Relaxed surfaces of Y3LuO6 (R-3)

Miller indices refer to the conventional cell with roughly a = 9.5 Å, c = 11.1 Å. A slab's termination, or an adsorbate's site, needn't be the most stable one. Unless it was free, the lattice is the bulk crystal's, which may come from another functional.

A (21-31) slab with H added as an adsorbate (1 H, 12 Lu, 72 O and 36 Y atoms, net moment 1 μB), relaxed in RPBE with the first 79 atoms held:
121
Lattice="13.4934 0 0 -0.5639 14.9063 0 0 0 24.4499" pbc="T T F"
Lu 12.725 14.558 6.145
O 6.637 12.233 6.514
O -0.271 12.709 6.778
O 3.75 14.265 6.857
O 10.907 14.464 6.981
O 3.263 10.706 7.074
O 10.126 10.676 7.225
O 0.788 1.031 7.346
O 5.412 4.633 7.315
O 12.17 4.577 7.31
O 2.397 6.549 7.367
O 9.164 6.538 7.362
Y 4.745 12.427 7.404
O 12.413 8.016 7.496
O 5.64 8.055 7.501
Y 0.15 6.173 7.667
Y 6.886 6.204 7.672
Y 3.443 8.538 7.761
Y 10.218 8.497 7.811
Y 8.028 11.386 7.792
Y 1.317 11.436 7.885
Lu 3.349 4.592 8.002
Lu 10.081 4.598 8.011
Y 2.967 0.328 8.056
Y 11.306 12.324 8.076
Y 9.658 0.402 8.191
O 7.549 0.931 8.347
Y 6.267 2.735 8.335
Y 13.048 2.752 8.298
O 3.898 2.402 8.431
O 10.654 2.41 8.422
O 1.165 4.247 8.7
O 7.91 4.283 8.694
O 9.142 13.035 8.787
O 2.082 13.071 8.919
O 8.407 9.305 9.008
O 1.7 9.397 9.002
O 6.061 11.113 9.059
O 12.795 11.045 9.152
Lu 6.289 8.933 9.398
Lu 13.095 8.897 9.396
O -0.06 6.697 9.832
O 6.682 6.735 9.845
O 4.197 8.38 9.961
O 10.964 8.399 9.992
O 3.644 4.854 10.091
O 10.408 4.855 10.096
O 4.91 13.637 10.152
O 11.699 13.452 10.283
O 2.601 0.548 10.415
O 9.544 0.538 10.429
O 12.832 2.096 10.401
Y 7.075 0.189 10.525
O 5.975 2.25 10.451
Y 3.664 2.493 10.782
Y 10.49 2.53 10.807
Y 1.415 5.282 10.813
Y 8.145 5.277 10.796
Y -0.175 14.882 10.868
Lu 2.809 13.337 10.975
Lu 9.556 13.337 10.975
Y 4.768 6.485 11.137
Y 9.186 9.237 11.143
Y 5.794 11.792 11.081
Y 11.532 6.491 11.154
Y 2.519 9.275 11.168
Y 12.601 11.579 11.425
O 0.208 9.518 11.499
O 6.844 9.672 11.549
O 3.582 11.22 11.535
O 10.132 11.229 11.521
O 7.413 13.222 11.667
O 0.709 13.037 11.798
O 2.539 6.913 11.859
O 9.269 6.913 11.854
O 1.986 3.388 11.989
O 8.712 3.368 11.958
O 12.994 5.033 12.104
O 6.243 5.071 12.118
Lu -0.097 2.844 12.543
Lu 6.579 2.876 12.54
O 6.873 0.72 12.786
O 0.114 0.634 12.913
O 11.275 2.415 12.946
O 4.488 2.385 12.955
O 3.303 13.682 13.108
O 10.011 13.678 13.15
O 5.013 7.503 13.255
O 11.773 7.481 13.261
O 9.028 9.344 13.522
O 2.29 9.354 13.512
Y -0.088 9.035 13.619
O 12.126 10.847 13.607
Y 6.624 9.008 13.655
Y 9.994 11.342 13.757
Lu 9.591 7.168 13.939
Y 3.228 11.365 13.901
Y 7.787 14.314 13.876
Lu 2.839 7.163 13.952
Y 4.912 0.347 14.073
Y 11.594 0.424 14.094
Y 9.441 3.282 14.141
Y 2.741 3.223 14.189
Y 1.118 14.147 14.244
Y 6.029 5.589 14.286
Y 12.792 5.569 14.28
O 0.535 3.697 14.447
O 7.267 3.736 14.451
O 5.378 10.725 14.524
O 3.773 5.2 14.576
O 10.515 5.21 14.569
O 0.772 7.134 14.631
O 7.511 7.162 14.613
O 9.587 1.079 14.719
O 2.933 1.019 14.838
O 8.228 12.238 14.904
O 1.768 12.306 15.028
O 5.883 13.96 15.127
O 12.571 14.381 15.438
Lu 6.396 12.071 15.799
H 12.506 13.892 16.271

A (21-31) slab with H added as an adsorbate (1 H, 12 Lu, 72 O and 36 Y atoms, net moment 0.6 μB), relaxed in RPBE with the first 79 atoms held:
121
Lattice="13.4934 0 0 -0.5639 14.9063 0 0 0 24.4499" pbc="T T F"
Lu 12.725 14.558 6.145
O 6.637 12.233 6.514
O -0.271 12.709 6.778
O 3.75 14.265 6.857
O 10.907 14.464 6.981
O 3.263 10.706 7.074
O 10.126 10.676 7.225
O 0.788 1.031 7.346
O 5.412 4.633 7.315
O 12.17 4.577 7.31
O 2.397 6.549 7.367
O 9.164 6.538 7.362
Y 4.745 12.427 7.404
O 12.413 8.016 7.496
O 5.64 8.055 7.501
Y 0.15 6.173 7.667
Y 6.886 6.204 7.672
Y 3.443 8.538 7.761
Y 10.218 8.497 7.811
Y 8.028 11.386 7.792
Y 1.317 11.436 7.885
Lu 3.349 4.592 8.002
Lu 10.081 4.598 8.011
Y 2.967 0.328 8.056
Y 11.306 12.324 8.076
Y 9.658 0.402 8.191
O 7.549 0.931 8.347
Y 6.267 2.735 8.335
Y 13.048 2.752 8.298
O 3.898 2.402 8.431
O 10.654 2.41 8.422
O 1.165 4.247 8.7
O 7.91 4.283 8.694
O 9.142 13.035 8.787
O 2.082 13.071 8.919
O 8.407 9.305 9.008
O 1.7 9.397 9.002
O 6.061 11.113 9.059
O 12.795 11.045 9.152
Lu 6.289 8.933 9.398
Lu 13.095 8.897 9.396
O -0.06 6.697 9.832
O 6.682 6.735 9.845
O 4.197 8.38 9.961
O 10.964 8.399 9.992
O 3.644 4.854 10.091
O 10.408 4.855 10.096
O 4.91 13.637 10.152
O 11.699 13.452 10.283
O 2.601 0.548 10.415
O 9.544 0.538 10.429
O 12.832 2.096 10.401
Y 7.075 0.189 10.525
O 5.975 2.25 10.451
Y 3.664 2.493 10.782
Y 10.49 2.53 10.807
Y 1.415 5.282 10.813
Y 8.145 5.277 10.796
Y -0.175 14.882 10.868
Lu 2.809 13.337 10.975
Lu 9.556 13.337 10.975
Y 4.768 6.485 11.137
Y 9.186 9.237 11.143
Y 5.794 11.792 11.081
Y 11.532 6.491 11.154
Y 2.519 9.275 11.168
Y 12.601 11.579 11.425
O 0.208 9.518 11.499
O 6.844 9.672 11.549
O 3.582 11.22 11.535
O 10.132 11.229 11.521
O 7.413 13.222 11.667
O 0.709 13.037 11.798
O 2.539 6.913 11.859
O 9.269 6.913 11.854
O 1.986 3.388 11.989
O 8.712 3.368 11.958
O 12.994 5.033 12.104
O 6.243 5.071 12.118
Lu 6.581 2.868 12.549
Lu 13.381 2.854 12.539
O 6.847 0.706 12.787
O 0.153 0.673 12.887
O 11.275 2.441 12.946
O 4.481 2.369 12.953
O 5.012 7.521 13.25
O 3.327 13.578 13.155
O 9.997 13.653 13.154
O 11.768 7.477 13.252
O 9.03 9.348 13.522
O 2.296 9.4 13.522
Y -0.114 9.009 13.595
Y 6.641 9.01 13.648
O 12.145 10.837 13.622
Y 3.289 11.367 13.828
Y 10.001 11.368 13.768
Lu 9.591 7.166 13.94
Y 7.793 14.331 13.884
Lu 2.847 7.167 13.953
Y 4.876 0.323 14.069
Y 9.455 3.267 14.144
Y 11.633 0.387 14.16
Y 2.738 3.247 14.181
Y 6.038 5.589 14.284
Y 12.791 5.563 14.285
O 0.541 3.714 14.444
O 7.262 3.742 14.449
Y 0.875 14.355 14.38
O 5.349 10.761 14.452
O 3.775 5.222 14.569
O 10.521 5.221 14.578
O 0.776 7.144 14.627
O 7.511 7.167 14.609
O 9.555 1.088 14.723
O 2.903 1.066 14.855
O 8.201 12.225 14.898
O 5.861 13.975 15.144
O 1.773 12.316 15.198
O 12.551 14.428 15.368
Lu 6.371 12.082 15.782
H 1.227 11.911 15.889

A (21-31) slab (12 Lu, 72 O and 36 Y atoms), relaxed in RPBE with the first 79 atoms held:
120
Lattice="13.4934 0 0 -0.5639 14.9063 0 0 0 24.4499" pbc="T T F"
Lu 12.725 14.558 6.145
O 6.637 12.233 6.514
O -0.271 12.709 6.778
O 3.75 14.265 6.857
O 10.907 14.464 6.981
O 3.263 10.706 7.074
O 10.126 10.676 7.225
O 0.788 1.031 7.346
O 5.412 4.633 7.315
O 12.17 4.577 7.31
O 2.397 6.549 7.367
O 9.164 6.538 7.362
Y 4.745 12.427 7.404
O 12.413 8.016 7.496
O 5.64 8.055 7.501
Y 0.15 6.173 7.667
Y 6.886 6.204 7.672
Y 3.443 8.538 7.761
Y 10.218 8.497 7.811
Y 8.028 11.386 7.792
Y 1.317 11.436 7.885
Lu 3.349 4.592 8.002
Lu 10.081 4.598 8.011
Y 2.967 0.328 8.056
Y 11.306 12.324 8.076
Y 9.658 0.402 8.191
O 7.549 0.931 8.347
Y 6.267 2.735 8.335
Y 13.048 2.752 8.298
O 3.898 2.402 8.431
O 10.654 2.41 8.422
O 1.165 4.247 8.7
O 7.91 4.283 8.694
O 9.142 13.035 8.787
O 2.082 13.071 8.919
O 8.407 9.305 9.008
O 1.7 9.397 9.002
O 6.061 11.113 9.059
O 12.795 11.045 9.152
Lu 6.289 8.933 9.398
Lu 13.095 8.897 9.396
O -0.06 6.697 9.832
O 6.682 6.735 9.845
O 4.197 8.38 9.961
O 10.964 8.399 9.992
O 3.644 4.854 10.091
O 10.408 4.855 10.096
O 4.91 13.637 10.152
O 11.699 13.452 10.283
O 2.601 0.548 10.415
O 9.544 0.538 10.429
O 12.832 2.096 10.401
Y 7.075 0.189 10.525
O 5.975 2.25 10.451
Y 3.664 2.493 10.782
Y 10.49 2.53 10.807
Y 1.415 5.282 10.813
Y 8.145 5.277 10.796
Y -0.175 14.882 10.868
Lu 2.809 13.337 10.975
Lu 9.556 13.337 10.975
Y 4.768 6.485 11.137
Y 9.186 9.237 11.143
Y 5.794 11.792 11.081
Y 11.532 6.491 11.154
Y 2.519 9.275 11.168
Y 12.601 11.579 11.425
O 0.208 9.518 11.499
O 6.844 9.672 11.549
O 3.582 11.22 11.535
O 10.132 11.229 11.521
O 7.413 13.222 11.667
O 0.709 13.037 11.798
O 2.539 6.913 11.859
O 9.269 6.913 11.854
O 1.986 3.388 11.989
O 8.712 3.368 11.958
O 12.994 5.033 12.104
O 6.243 5.071 12.118
Lu -0.106 2.833 12.55
Lu 6.582 2.871 12.554
O 6.882 0.722 12.795
O 0.122 0.655 12.89
O 4.483 2.372 12.946
O 11.269 2.463 12.939
O 3.517 13.607 13.037
O 5.02 7.519 13.249
O 9.968 13.637 13.16
O 11.768 7.485 13.256
O 2.289 9.362 13.515
O 9.023 9.357 13.528
Y -0.082 9.034 13.616
O 12.13 10.84 13.602
Y 6.629 9.014 13.651
Y 10.02 11.367 13.76
Lu 2.835 7.174 13.947
Lu 9.597 7.17 13.938
Y 3.215 11.433 13.893
Y 7.805 14.351 13.873
Y 4.863 0.333 14.061
Y 9.46 3.27 14.138
Y 11.651 0.377 14.153
Y 2.739 3.227 14.19
Y 6.033 5.594 14.283
Y 12.79 5.564 14.277
O 0.542 3.711 14.448
O 7.265 3.751 14.453
Y 0.88 14.233 14.535
O 3.787 5.217 14.582
O 10.514 5.23 14.586
O 0.772 7.135 14.635
O 7.507 7.189 14.638
O 5.396 10.734 14.602
O 9.55 1.09 14.722
O 2.92 1.059 14.873
O 8.208 12.211 14.971
O 1.857 12.391 15.088
O 5.887 13.961 15.167
O 12.478 14.423 15.42
Lu 6.389 12.114 15.802
